Fe3ZnGe2 (P6/mmm)

Fe3ZnGe2 was derived from Fe3GaGe2 (P6/mmm; itself a constructed crystal) by replacing Ga by Zn.

How was it computed?
We optimised the atoms and lattice with plane-wave PBEsol in VASP, keeping the symmetry. We then ran rMS-RPBEl (VASP) on the result. For comparison we relaxed it with the machine-learned potential PET-OMat-S.

Computing times, on virtual CPUs of a shared Intel Xeon server
Method | k-points | One run
PBEsol (VASP) | 9×9×10 | not given
rMS-RPBEl (VASP) | 9×9×10 | not given
r2SCAN (GPAW) | 9×9×10 | 8.5 min on 8 CPUs
PET-OMat-S | n/a | under 1 s on 1 CPU
PBEsol+DMFT (w2dynamics) | 14×14×14 | not given
One run is the wall time to compute the 6-atom cell from scratch, at fixed geometry with those k-points, plus any analysis of its bands, orbitals and charges, which differs between methods. DMFT's k-points and times are for primitive cells, which can have fewer atoms, and one run covers its bands and all the iterations of its loop.

The anisotropy is the energy with the spins across an axis, as a mean over such directions, less that with them along it. Here that axis is the crystal's main axis of symmetry. It is the spin-orbit part alone, with no dipolar or shape energy, for a perfectly ordered crystal at 0 K, from the magnetic force theorem on a finer k-mesh than the one listed (in the first method, 15×15×17). In tests on 17 metals, PBEsol gave the measured sign for 16, but came within a factor of two for only 10. rMS-RPBEl is a regularised meta-GGA “made simple”, meant for molecules on metals. Bulk Fe3ZnGe2 was computed with parallel spins. At its relaxed geometry under PBEsol, the lower of two antiparallel starts ends within 15 meV per magnetic atom, so the true order is left open.

Where are the atoms?
{"space_group": "P6/mmm (No. 191)", "abc_angstrom": [4.964, 4.964, 3.918], "angles": [90, 90, 120], "sites": [["Fe", "3f", 0, 0.5, 0], ["Zn", "1a", 0, 0, 0], ["Ge", "2d", 0.3333, 0.6667, 0.5]]}

What does the calculation predict?
Method | Formation energy (eV/atom) | Spin moment per atom (μB) | Volume per atom (Å³) | Magnetocrystalline anisotropy (positive for an easy axis), in meV/atom
PBEsol | −0.103 | 0.79 | 13.94 | 0.088
PET-OMat-S | −0.079 | n/a | 14.57 | n/a
rMS-RPBEl | n/a | 0.85 | n/a | n/a

It has no band gap in PBEsol, and the states at the Fermi level are mainly Fe d. Dynamical mean-field theory (PBEsol+DMFT in w2dynamics; U = 6.6 eV and J = 0.82 eV on Fe d) describes the paramagnet at 600 K. Such results depend on U and J. The paramagnet is a metal whose quasiparticles are damped, so its mass enhancement is rough. It has a mass enhancement of 3.3 and unscreened d moments of up to 1.3 μB.

What is known of its stability?
At 0 K, PET-OMat-S finds no imaginary vibration in a supercell of 48 atoms.